Relaxed structures from a DFT study of an adlayer of MeCp on Rh(111)

They can include metastable forms and reference structures, such as a clean host or a free molecule. Learned potentials proposed many of the starting structures, and made any amorphous part.

A slab (C6H7Rh100), relaxed in rev-vdW-DF2 with the first 50 atoms held:
113
Lattice="13.4753 0 0 -6.7377 11.67 0 0 0 27.5" pbc="T T F"
Rh 0 1.556 6
Rh 2.695 1.556 6
Rh 5.39 1.556 6
Rh 8.085 1.556 6
Rh 10.78 1.556 6
Rh -1.347 3.89 6
Rh 1.348 3.89 6
Rh 4.043 3.89 6
Rh 6.738 3.89 6
Rh 9.433 3.89 6
Rh -2.695 6.224 6
Rh 0 6.224 6
Rh 2.695 6.224 6
Rh 5.39 6.224 6
Rh 8.085 6.224 6
Rh -4.043 8.558 6
Rh -1.347 8.558 6
Rh 1.348 8.558 6
Rh 4.043 8.558 6
Rh 6.738 8.558 6
Rh -5.39 10.892 6
Rh -2.695 10.892 6
Rh 0 10.892 6
Rh 2.695 10.892 6
Rh 5.39 10.892 6
Rh 1.348 0.778 8.2
Rh 4.043 0.778 8.2
Rh 6.738 0.778 8.2
Rh 9.433 0.778 8.2
Rh 12.128 0.778 8.2
Rh 0 3.112 8.2
Rh 2.695 3.112 8.2
Rh 5.39 3.112 8.2
Rh 8.085 3.112 8.2
Rh 10.78 3.112 8.2
Rh -1.347 5.446 8.2
Rh 1.348 5.446 8.2
Rh 4.043 5.446 8.2
Rh 6.738 5.446 8.2
Rh 9.433 5.446 8.2
Rh -2.695 7.78 8.2
Rh 0 7.78 8.2
Rh 2.695 7.78 8.2
Rh 5.39 7.78 8.2
Rh 8.085 7.78 8.2
Rh -4.043 10.114 8.2
Rh -1.347 10.114 8.2
Rh 1.348 10.114 8.2
Rh 4.043 10.114 8.2
Rh 6.738 10.114 8.2
Rh -0.001 0 10.356
Rh 2.695 0 10.357
Rh -1.345 2.34 10.359
Rh 1.348 2.348 10.363
Rh 4.041 2.339 10.359
Rh 6.737 2.333 10.359
Rh 9.434 2.333 10.359
Rh -2.691 4.671 10.357
Rh 0.003 4.686 10.381
Rh 2.691 4.686 10.381
Rh 5.385 4.67 10.357
Rh 8.085 4.668 10.358
Rh -4.038 7.002 10.361
Rh -1.333 6.995 10.378
Rh 1.349 7.001 10.376
Rh 4.029 6.996 10.379
Rh 6.734 7.001 10.359
Rh -5.39 9.334 10.357
Rh -2.685 9.33 10.365
Rh 0.01 9.326 10.371
Rh 2.685 9.326 10.372
Rh 5.379 9.329 10.363
Rh -1.346 11.666 10.36
Rh 1.347 11.665 10.357
Rh 4.04 11.666 10.358
Rh -0.001 1.547 12.529
Rh 2.698 1.547 12.528
Rh 5.391 1.553 12.53
Rh 8.087 1.557 12.526
Rh 10.783 1.552 12.53
Rh 1.346 3.849 12.516
Rh -1.366 3.873 12.528
Rh 4.061 3.875 12.524
Rh 6.743 3.885 12.527
Rh 9.43 3.884 12.528
Rh -2.712 6.212 12.526
Rh 5.41 6.215 12.525
Rh 8.087 6.222 12.53
Rh -4.049 8.558 12.529
Rh -1.379 8.572 12.519
Rh 4.078 8.576 12.521
Rh 6.748 8.558 12.53
Rh -5.389 10.891 12.527
Rh -2.698 10.893 12.529
Rh 0 10.904 12.526
Rh 2.7 10.906 12.528
Rh 5.396 10.895 12.529
Rh 1.348 8.578 12.609
Rh -0.017 6.216 12.691
Rh 2.715 6.221 12.687
C 0.617 5.786 14.725
C 2.095 5.793 14.724
C 0.17 7.151 14.685
C 2.527 7.163 14.683
C 1.344 8.061 14.666
H 0.039 4.957 15.137
H 2.683 4.972 15.137
H -0.799 7.484 15.065
H 3.494 7.507 15.059
H 0.443 9.908 15.364
H 2.223 9.919 15.363
C 1.337 9.292 15.544
H 1.34 8.994 16.61

A slab (C6H7Rh100), relaxed in rev-vdW-DF2 with the first 50 atoms held:
113
Lattice="13.4753 0 0 -6.7377 11.67 0 0 0 27.5" pbc="T T F"
Rh 0 1.556 6
Rh 2.695 1.556 6
Rh 5.39 1.556 6
Rh 8.085 1.556 6
Rh 10.78 1.556 6
Rh -1.347 3.89 6
Rh 1.348 3.89 6
Rh 4.043 3.89 6
Rh 6.738 3.89 6
Rh 9.433 3.89 6
Rh -2.695 6.224 6
Rh 0 6.224 6
Rh 2.695 6.224 6
Rh 5.39 6.224 6
Rh 8.085 6.224 6
Rh -4.043 8.558 6
Rh -1.347 8.558 6
Rh 1.348 8.558 6
Rh 4.043 8.558 6
Rh 6.738 8.558 6
Rh -5.39 10.892 6
Rh -2.695 10.892 6
Rh 0 10.892 6
Rh 2.695 10.892 6
Rh 5.39 10.892 6
Rh 1.348 0.778 8.2
Rh 4.043 0.778 8.2
Rh 6.738 0.778 8.2
Rh 9.433 0.778 8.2
Rh 12.128 0.778 8.2
Rh 0 3.112 8.2
Rh 2.695 3.112 8.2
Rh 5.39 3.112 8.2
Rh 8.085 3.112 8.2
Rh 10.78 3.112 8.2
Rh -1.347 5.446 8.2
Rh 1.348 5.446 8.2
Rh 4.043 5.446 8.2
Rh 6.738 5.446 8.2
Rh 9.433 5.446 8.2
Rh -2.695 7.78 8.2
Rh 0 7.78 8.2
Rh 2.695 7.78 8.2
Rh 5.39 7.78 8.2
Rh 8.085 7.78 8.2
Rh -4.043 10.114 8.2
Rh -1.347 10.114 8.2
Rh 1.348 10.114 8.2
Rh 4.043 10.114 8.2
Rh 6.738 10.114 8.2
Rh 0 0.001 10.358
Rh 2.696 0 10.359
Rh 5.393 0.005 10.359
Rh 8.086 0.011 10.36
Rh 10.778 0.005 10.358
Rh 1.348 2.335 10.359
Rh 4.048 2.337 10.358
Rh 6.743 2.347 10.373
Rh 12.123 2.337 10.356
Rh 9.431 2.356 10.383
Rh -0.005 4.667 10.36
Rh 2.7 4.668 10.361
Rh 5.402 4.666 10.37
Rh 8.086 4.667 10.381
Rh 10.765 4.664 10.378
Rh -1.359 6.994 10.364
Rh 1.347 7.001 10.357
Rh 4.052 6.996 10.365
Rh 6.751 6.993 10.377
Rh 9.42 6.991 10.377
Rh -2.698 9.331 10.358
Rh -0.001 9.336 10.356
Rh 2.696 9.336 10.356
Rh 5.392 9.333 10.36
Rh 8.085 9.331 10.356
Rh 5.379 1.545 12.53
Rh 8.084 1.516 12.517
Rh 10.8 1.545 12.523
Rh 0.007 1.553 12.527
Rh 2.695 1.554 12.527
Rh -1.329 3.88 12.524
Rh 1.35 3.89 12.53
Rh 4.035 3.883 12.528
Rh -2.662 6.241 12.517
Rh 0.009 6.225 12.529
Rh 2.692 6.225 12.529
Rh 5.362 6.241 12.518
Rh -4.037 8.584 12.525
Rh -1.341 8.562 12.528
Rh 1.349 8.557 12.527
Rh 4.039 8.563 12.528
Rh 6.738 8.581 12.524
Rh -5.387 10.897 12.527
Rh -2.69 10.891 12.53
Rh -0.001 10.882 12.527
Rh 2.7 10.881 12.526
Rh 5.391 10.892 12.53
Rh 6.726 3.873 12.615
Rh 9.441 3.874 12.72
Rh 8.082 6.245 12.681
C 7.243 4.178 14.648
C 9.544 4.725 14.742
C 7.38 5.647 14.686
C 8.777 5.986 14.719
C 8.618 3.623 14.759
H 8.241 1.5 15.033
H 6.583 6.3 15.044
H 10.557 4.668 15.149
H 9.179 6.92 15.115
H 6.428 3.694 15.2
H 9.922 2.001 15.366
C 8.871 2.312 15.445
H 8.612 2.406 16.517

A slab (C6H7Rh100), relaxed in rev-vdW-DF2 with the first 50 atoms held:
113
Lattice="13.4753 0 0 -6.7377 11.67 0 0 0 27.5" pbc="T T F"
Rh 0 1.556 6
Rh 2.695 1.556 6
Rh 5.39 1.556 6
Rh 8.085 1.556 6
Rh 10.78 1.556 6
Rh -1.347 3.89 6
Rh 1.348 3.89 6
Rh 4.043 3.89 6
Rh 6.738 3.89 6
Rh 9.433 3.89 6
Rh -2.695 6.224 6
Rh 0 6.224 6
Rh 2.695 6.224 6
Rh 5.39 6.224 6
Rh 8.085 6.224 6
Rh -4.043 8.558 6
Rh -1.347 8.558 6
Rh 1.348 8.558 6
Rh 4.043 8.558 6
Rh 6.738 8.558 6
Rh -5.39 10.892 6
Rh -2.695 10.892 6
Rh 0 10.892 6
Rh 2.695 10.892 6
Rh 5.39 10.892 6
Rh 1.348 0.778 8.2
Rh 4.043 0.778 8.2
Rh 6.738 0.778 8.2
Rh 9.433 0.778 8.2
Rh 12.128 0.778 8.2
Rh 0 3.112 8.2
Rh 2.695 3.112 8.2
Rh 5.39 3.112 8.2
Rh 8.085 3.112 8.2
Rh 10.78 3.112 8.2
Rh -1.347 5.446 8.2
Rh 1.348 5.446 8.2
Rh 4.043 5.446 8.2
Rh 6.738 5.446 8.2
Rh 9.433 5.446 8.2
Rh -2.695 7.78 8.2
Rh 0 7.78 8.2
Rh 2.695 7.78 8.2
Rh 5.39 7.78 8.2
Rh 8.085 7.78 8.2
Rh -4.043 10.114 8.2
Rh -1.347 10.114 8.2
Rh 1.348 10.114 8.2
Rh 4.043 10.114 8.2
Rh 6.738 10.114 8.2
Rh 5.394 0 10.36
Rh 10.782 0 10.377
Rh 1.337 2.327 10.361
Rh 4.043 2.334 10.355
Rh 6.748 2.329 10.364
Rh 9.448 2.324 10.381
Rh 12.113 2.322 10.379
Rh -0.004 4.663 10.359
Rh 2.695 4.669 10.356
Rh 5.392 4.669 10.357
Rh 8.088 4.663 10.361
Rh 10.78 4.663 10.357
Rh -4.043 7.002 10.358
Rh -1.347 7.002 10.359
Rh 1.35 7.006 10.359
Rh 4.043 7.015 10.364
Rh 6.737 7.006 10.359
Rh -2.695 9.337 10.359
Rh 0.005 9.339 10.357
Rh 2.7 9.347 10.369
Rh 8.081 9.339 10.357
Rh 5.388 9.352 10.382
Rh -4.049 11.669 10.359
Rh 1.36 11.668 10.369
Rh 6.717 11.663 10.382
Rh 0.033 1.581 12.513
Rh 2.703 1.559 12.526
Rh 5.386 1.557 12.529
Rh 8.057 1.575 12.518
Rh -1.343 3.913 12.528
Rh 1.356 3.896 12.528
Rh 4.044 3.89 12.527
Rh 6.734 3.895 12.529
Rh 9.435 3.91 12.527
Rh -2.692 6.229 12.528
Rh 0.004 6.223 12.53
Rh 2.695 6.218 12.529
Rh 5.395 6.215 12.53
Rh 8.087 6.224 12.531
Rh 1.337 8.546 12.528
Rh 4.045 8.52 12.522
Rh 6.755 8.545 12.526
Rh -4.035 8.555 12.526
Rh -1.347 8.556 12.526
Rh -5.37 10.883 12.521
Rh -2.693 10.893 12.529
Rh -0.011 10.886 12.526
Rh 2.676 10.882 12.593
Rh 10.786 1.571 12.701
Rh 5.404 10.878 12.714
C 3.122 11.163 14.633
C 10.073 0.954 14.696
C 11.485 1.215 14.742
C 4.464 10.554 14.704
C 5.467 11.585 14.785
H 9.31 1.641 15.066
H 4.623 9.537 15.071
H 0.775 0.514 15.192
H 11.928 2.123 15.156
H 2.281 10.704 15.164
H 7.201 10.438 15.384
C 6.77 11.44 15.521
H 6.598 11.594 16.603

A slab (C6H7Rh100), relaxed in rev-vdW-DF2 with the first 50 atoms held:
113
Lattice="13.4753 0 0 -6.7377 11.67 0 0 0 27.5" pbc="T T F"
Rh 0 1.556 6
Rh 2.695 1.556 6
Rh 5.39 1.556 6
Rh 8.085 1.556 6
Rh 10.78 1.556 6
Rh -1.347 3.89 6
Rh 1.348 3.89 6
Rh 4.043 3.89 6
Rh 6.738 3.89 6
Rh 9.433 3.89 6
Rh -2.695 6.224 6
Rh 0 6.224 6
Rh 2.695 6.224 6
Rh 5.39 6.224 6
Rh 8.085 6.224 6
Rh -4.043 8.558 6
Rh -1.347 8.558 6
Rh 1.348 8.558 6
Rh 4.043 8.558 6
Rh 6.738 8.558 6
Rh -5.39 10.892 6
Rh -2.695 10.892 6
Rh 0 10.892 6
Rh 2.695 10.892 6
Rh 5.39 10.892 6
Rh 1.348 0.778 8.2
Rh 4.043 0.778 8.2
Rh 6.738 0.778 8.2
Rh 9.433 0.778 8.2
Rh 12.128 0.778 8.2
Rh 0 3.112 8.2
Rh 2.695 3.112 8.2
Rh 5.39 3.112 8.2
Rh 8.085 3.112 8.2
Rh 10.78 3.112 8.2
Rh -1.347 5.446 8.2
Rh 1.348 5.446 8.2
Rh 4.043 5.446 8.2
Rh 6.738 5.446 8.2
Rh 9.433 5.446 8.2
Rh -2.695 7.78 8.2
Rh 0 7.78 8.2
Rh 2.695 7.78 8.2
Rh 5.39 7.78 8.2
Rh 8.085 7.78 8.2
Rh -4.043 10.114 8.2
Rh -1.347 10.114 8.2
Rh 1.348 10.114 8.2
Rh 4.043 10.114 8.2
Rh 6.738 10.114 8.2
Rh -0.001 0.005 10.36
Rh 2.695 -0.001 10.359
Rh 5.391 -0.001 10.359
Rh 8.088 0.005 10.358
Rh 10.781 0.014 10.364
Rh -1.352 2.349 10.378
Rh 1.343 2.337 10.356
Rh 4.042 2.334 10.358
Rh 6.742 2.337 10.356
Rh 9.436 2.351 10.377
Rh -2.694 4.667 10.381
Rh -0.02 4.659 10.383
Rh 2.689 4.667 10.358
Rh 5.394 4.668 10.36
Rh 8.1 4.661 10.377
Rh -4.034 6.992 10.37
Rh -1.356 6.991 10.373
Rh 1.338 6.996 10.36
Rh 4.043 7.001 10.355
Rh 6.748 6.997 10.365
Rh -5.388 9.332 10.361
Rh -2.695 9.33 10.357
Rh -0.003 9.331 10.359
Rh 2.695 9.337 10.356
Rh 5.391 9.337 10.357
Rh 0.018 1.545 12.524
Rh 8.066 1.539 12.525
Rh 10.782 1.518 12.517
Rh 2.701 1.551 12.527
Rh 5.387 1.551 12.527
Rh 1.367 3.879 12.523
Rh 4.043 3.889 12.53
Rh 6.719 3.878 12.524
Rh 0.034 6.246 12.517
Rh 2.707 6.225 12.526
Rh 5.384 6.224 12.528
Rh 8.056 6.239 12.518
Rh -4.041 8.568 12.528
Rh -1.344 8.573 12.53
Rh 1.355 8.564 12.527
Rh 4.044 8.557 12.527
Rh 6.735 8.56 12.529
Rh -5.389 10.89 12.53
Rh -2.693 10.893 12.526
Rh 0.003 10.888 12.53
Rh 2.695 10.885 12.528
Rh 5.394 10.884 12.529
Rh -2.686 6.243 12.614
Rh -1.329 3.891 12.721
Rh 9.413 3.882 12.681
C -2.691 5.643 14.647
C 9.984 3.41 14.72
C 11.46 3.376 14.743
C 9.58 4.79 14.686
C -1.524 4.728 14.758
H 8.615 5.154 15.044
H 0.132 6.112 15.025
H 12.015 2.527 15.15
H 9.376 2.596 15.116
H -2.68 6.59 15.2
H 0.531 4.405 15.37
C -0.26 5.164 15.442
H -0.472 5.349 16.512

A slab (C6H7Rh100), relaxed in rev-vdW-DF2 with the first 50 atoms held:
113
Lattice="13.4753 0 0 -6.7377 11.67 0 0 0 27.5" pbc="T T F"
Rh 0 1.556 6
Rh 2.695 1.556 6
Rh 5.39 1.556 6
Rh 8.085 1.556 6
Rh 10.78 1.556 6
Rh -1.347 3.89 6
Rh 1.348 3.89 6
Rh 4.043 3.89 6
Rh 6.738 3.89 6
Rh 9.433 3.89 6
Rh -2.695 6.224 6
Rh 0 6.224 6
Rh 2.695 6.224 6
Rh 5.39 6.224 6
Rh 8.085 6.224 6
Rh -4.043 8.558 6
Rh -1.347 8.558 6
Rh 1.348 8.558 6
Rh 4.043 8.558 6
Rh 6.738 8.558 6
Rh -5.39 10.892 6
Rh -2.695 10.892 6
Rh 0 10.892 6
Rh 2.695 10.892 6
Rh 5.39 10.892 6
Rh 1.348 0.778 8.2
Rh 4.043 0.778 8.2
Rh 6.738 0.778 8.2
Rh 9.433 0.778 8.2
Rh 12.128 0.778 8.2
Rh 0 3.112 8.2
Rh 2.695 3.112 8.2
Rh 5.39 3.112 8.2
Rh 8.085 3.112 8.2
Rh 10.78 3.112 8.2
Rh -1.347 5.446 8.2
Rh 1.348 5.446 8.2
Rh 4.043 5.446 8.2
Rh 6.738 5.446 8.2
Rh 9.433 5.446 8.2
Rh -2.695 7.78 8.2
Rh 0 7.78 8.2
Rh 2.695 7.78 8.2
Rh 5.39 7.78 8.2
Rh 8.085 7.78 8.2
Rh -4.043 10.114 8.2
Rh -1.347 10.114 8.2
Rh 1.348 10.114 8.2
Rh 4.043 10.114 8.2
Rh 6.738 10.114 8.2
Rh 5.395 0 10.361
Rh 10.782 -0.001 10.377
Rh 1.336 2.327 10.361
Rh 4.043 2.333 10.357
Rh 6.748 2.328 10.366
Rh 9.447 2.325 10.38
Rh 12.11 2.32 10.382
Rh -0.004 4.662 10.358
Rh 2.695 4.669 10.355
Rh 5.392 4.669 10.357
Rh 8.087 4.665 10.36
Rh 10.78 4.663 10.357
Rh -4.043 7.002 10.358
Rh -1.346 7.002 10.359
Rh 1.35 7.006 10.358
Rh 4.044 7.014 10.362
Rh 6.736 7.007 10.36
Rh -2.695 9.337 10.359
Rh 0.005 9.339 10.357
Rh 2.699 9.348 10.37
Rh 8.08 9.339 10.358
Rh 5.388 9.353 10.383
Rh -4.048 11.669 10.36
Rh 1.36 11.669 10.368
Rh 6.721 11.665 10.378
Rh 0.037 1.574 12.513
Rh 2.705 1.558 12.529
Rh 5.387 1.557 12.529
Rh 8.058 1.575 12.521
Rh -1.343 3.912 12.525
Rh 1.356 3.894 12.526
Rh 4.044 3.889 12.527
Rh 6.735 3.895 12.529
Rh 9.434 3.91 12.526
Rh -2.692 6.23 12.527
Rh 0.005 6.222 12.529
Rh 2.695 6.217 12.529
Rh 5.395 6.215 12.53
Rh 8.088 6.223 12.531
Rh 1.337 8.545 12.528
Rh 4.045 8.518 12.519
Rh 6.755 8.546 12.527
Rh -4.036 8.555 12.527
Rh -1.347 8.556 12.526
Rh -5.37 10.883 12.524
Rh -2.693 10.892 12.53
Rh -0.01 10.885 12.526
Rh 2.679 10.876 12.593
Rh 10.779 1.575 12.716
Rh 5.405 10.886 12.699
C 3.148 11.116 14.633
C 12.187 0.006 14.741
C 10.021 0.912 14.703
C 4.524 10.578 14.696
C 11.414 1.274 14.784
H 9.215 1.554 15.07
H 4.744 9.575 15.066
H -0.528 2.752 15.197
H 2.334 10.611 15.163
H 6.458 11.611 15.154
H 11.277 3.349 15.386
C 11.932 2.477 15.524
H 11.978 2.25 16.605

A slab (C12H14Rh100), relaxed in rev-vdW-DF2 with the first 50 atoms held:
126
Lattice="13.4753 0 0 -6.7377 11.67 0 0 0 27.5" pbc="T T F"
Rh 0 1.556 6
Rh 2.695 1.556 6
Rh 5.39 1.556 6
Rh 8.085 1.556 6
Rh 10.78 1.556 6
Rh -1.347 3.89 6
Rh 1.348 3.89 6
Rh 4.043 3.89 6
Rh 6.738 3.89 6
Rh 9.433 3.89 6
Rh -2.695 6.224 6
Rh 0 6.224 6
Rh 2.695 6.224 6
Rh 5.39 6.224 6
Rh 8.085 6.224 6
Rh -4.043 8.558 6
Rh -1.347 8.558 6
Rh 1.348 8.558 6
Rh 4.043 8.558 6
Rh 6.738 8.558 6
Rh -5.39 10.892 6
Rh -2.695 10.892 6
Rh 0 10.892 6
Rh 2.695 10.892 6
Rh 5.39 10.892 6
Rh 1.348 0.778 8.2
Rh 4.043 0.778 8.2
Rh 6.738 0.778 8.2
Rh 9.433 0.778 8.2
Rh 12.128 0.778 8.2
Rh 0 3.112 8.2
Rh 2.695 3.112 8.2
Rh 5.39 3.112 8.2
Rh 8.085 3.112 8.2
Rh 10.78 3.112 8.2
Rh -1.347 5.446 8.2
Rh 1.348 5.446 8.2
Rh 4.043 5.446 8.2
Rh 6.738 5.446 8.2
Rh 9.433 5.446 8.2
Rh -2.695 7.78 8.2
Rh 0 7.78 8.2
Rh 2.695 7.78 8.2
Rh 5.39 7.78 8.2
Rh 8.085 7.78 8.2
Rh -4.043 10.114 8.2
Rh -1.347 10.114 8.2
Rh 1.348 10.114 8.2
Rh 4.043 10.114 8.2
Rh 6.738 10.114 8.2
Rh 13.472 0.003 10.35
Rh 2.697 0.001 10.355
Rh 8.091 0.007 10.368
Rh 10.777 0.019 10.383
Rh 1.344 2.346 10.362
Rh 4.046 2.339 10.36
Rh 6.75 2.33 10.367
Rh 9.435 2.333 10.379
Rh 12.115 2.334 10.375
Rh -0.009 4.676 10.381
Rh 2.692 4.683 10.373
Rh 5.395 4.664 10.359
Rh 8.099 4.658 10.374
Rh 10.772 4.659 10.372
Rh -4.038 6.997 10.354
Rh -1.335 6.989 10.375
Rh 1.347 7 10.378
Rh 4.024 6.992 10.377
Rh 6.735 6.998 10.356
Rh -5.389 9.335 10.352
Rh -2.684 9.331 10.361
Rh 0.012 9.331 10.368
Rh 2.687 9.336 10.37
Rh 5.379 9.335 10.355
Rh -1.34 11.669 10.358
Rh 0.016 1.538 12.521
Rh 2.697 1.55 12.528
Rh 5.381 1.549 12.527
Rh -1.338 3.889 12.509
Rh 1.354 3.853 12.514
Rh 4.055 3.881 12.521
Rh 6.713 3.904 12.513
Rh -2.713 6.241 12.518
Rh 5.404 6.22 12.519
Rh 8.084 6.248 12.524
Rh -4.048 8.565 12.525
Rh -1.375 8.575 12.516
Rh 4.079 8.572 12.509
Rh 6.747 8.562 12.524
Rh -5.384 10.889 12.523
Rh -2.7 10.894 12.525
Rh -0.012 10.893 12.527
Rh 2.694 10.869 12.512
Rh 5.416 10.887 12.519
Rh 8.071 1.54 12.614
Rh 1.352 8.572 12.618
Rh 10.787 1.537 12.728
Rh 9.421 3.909 12.684
Rh -0.018 6.219 12.686
Rh 2.715 6.228 12.723
C 8.594 1.842 14.646
C 1.345 7.966 14.648
C 10.894 2.402 14.743
C 8.724 3.313 14.684
C 10.12 3.659 14.72
C 0.563 5.727 14.716
C 2.04 5.704 14.741
C 0.146 7.103 14.686
C 9.973 1.295 14.757
C 2.521 7.061 14.757
H 7.922 3.962 15.041
H -0.819 7.463 15.049
H 4.176 8.444 15.025
H 2.876 10.846 15.036
H 10.511 4.597 15.117
H -0.034 4.904 15.114
H 2.601 4.859 15.146
H 7.783 1.356 15.202
H 11.906 2.345 15.152
H 1.344 8.905 15.216
H 4.57 6.745 15.386
H 4.549 11.359 15.384
C 3.777 7.504 15.45
C 3.494 11.661 15.457
H 9.964 0.089 16.526
H 3.558 7.696 16.518

A slab (C12H14Rh100), relaxed in rev-vdW-DF2 with the first 50 atoms held:
126
Lattice="13.4753 0 0 -6.7377 11.67 0 0 0 27.5" pbc="T T F"
Rh 0 1.556 6
Rh 2.695 1.556 6
Rh 5.39 1.556 6
Rh 8.085 1.556 6
Rh 10.78 1.556 6
Rh -1.347 3.89 6
Rh 1.348 3.89 6
Rh 4.043 3.89 6
Rh 6.738 3.89 6
Rh 9.433 3.89 6
Rh -2.695 6.224 6
Rh 0 6.224 6
Rh 2.695 6.224 6
Rh 5.39 6.224 6
Rh 8.085 6.224 6
Rh -4.043 8.558 6
Rh -1.347 8.558 6
Rh 1.348 8.558 6
Rh 4.043 8.558 6
Rh 6.738 8.558 6
Rh -5.39 10.892 6
Rh -2.695 10.892 6
Rh 0 10.892 6
Rh 2.695 10.892 6
Rh 5.39 10.892 6
Rh 1.348 0.778 8.2
Rh 4.043 0.778 8.2
Rh 6.738 0.778 8.2
Rh 9.433 0.778 8.2
Rh 12.128 0.778 8.2
Rh 0 3.112 8.2
Rh 2.695 3.112 8.2
Rh 5.39 3.112 8.2
Rh 8.085 3.112 8.2
Rh 10.78 3.112 8.2
Rh -1.347 5.446 8.2
Rh 1.348 5.446 8.2
Rh 4.043 5.446 8.2
Rh 6.738 5.446 8.2
Rh 9.433 5.446 8.2
Rh -2.695 7.78 8.2
Rh 0 7.78 8.2
Rh 2.695 7.78 8.2
Rh 5.39 7.78 8.2
Rh 8.085 7.78 8.2
Rh -4.043 10.114 8.2
Rh -1.347 10.114 8.2
Rh 1.348 10.114 8.2
Rh 4.043 10.114 8.2
Rh 6.738 10.114 8.2
Rh 0.004 0.009 10.356
Rh 2.699 0.012 10.369
Rh 5.39 0.015 10.376
Rh 8.084 0.008 10.353
Rh 10.782 0.014 10.36
Rh 1.358 2.335 10.367
Rh 4.044 2.334 10.379
Rh 6.726 2.334 10.372
Rh -1.345 2.353 10.382
Rh 9.431 2.352 10.379
Rh -2.694 4.667 10.373
Rh -0.005 4.658 10.379
Rh 2.712 4.655 10.381
Rh 5.381 4.658 10.378
Rh 8.088 4.653 10.381
Rh -4.033 6.993 10.367
Rh -1.357 6.993 10.366
Rh 1.34 6.99 10.36
Rh 4.043 6.996 10.352
Rh 6.744 6.992 10.363
Rh -5.386 9.337 10.359
Rh -2.695 9.343 10.358
Rh -0.002 9.335 10.355
Rh 2.694 9.336 10.353
Rh 5.392 9.336 10.354
Rh 0.006 1.535 12.521
Rh 8.089 1.53 12.517
Rh 10.779 1.517 12.514
Rh 1.335 3.896 12.507
Rh 6.746 3.901 12.511
Rh 0.03 6.248 12.515
Rh 2.706 6.247 12.523
Rh 5.381 6.249 12.526
Rh 8.055 6.246 12.516
Rh -4.046 8.566 12.523
Rh -1.341 8.564 12.525
Rh 1.352 8.56 12.528
Rh 4.043 8.564 12.524
Rh 6.735 8.56 12.528
Rh -5.401 10.883 12.53
Rh -2.696 10.857 12.514
Rh 0.019 10.875 12.522
Rh 2.698 10.882 12.524
Rh 5.39 10.884 12.524
Rh 2.68 1.547 12.617
Rh -2.696 6.246 12.603
Rh 5.403 1.532 12.68
Rh -1.336 3.89 12.693
Rh 4.034 3.904 12.734
Rh 9.417 3.887 12.693
C 3.219 1.836 14.647
C 4.563 1.224 14.683
C 5.551 2.268 14.716
C -1.957 3.469 14.726
C 10.039 3.462 14.725
C 4.84 3.562 14.743
C -1.526 4.839 14.681
C 9.594 4.829 14.681
C -2.708 5.739 14.66
C 3.423 3.305 14.761
H 4.735 0.207 15.041
H 6.562 2.148 15.108
H -1.374 2.645 15.141
H 9.464 2.632 15.139
H 1.399 3.997 15.067
H -0.564 5.192 15.061
H 8.626 5.169 15.059
H 2.398 1.368 15.207
H 5.292 4.468 15.154
H 2.648 5.237 15.374
H -3.6 7.588 15.36
H -1.82 7.589 15.361
C 2.416 4.166 15.467
C -2.71 6.966 15.543
H 2.394 3.9 16.541
H -2.711 6.667 16.609
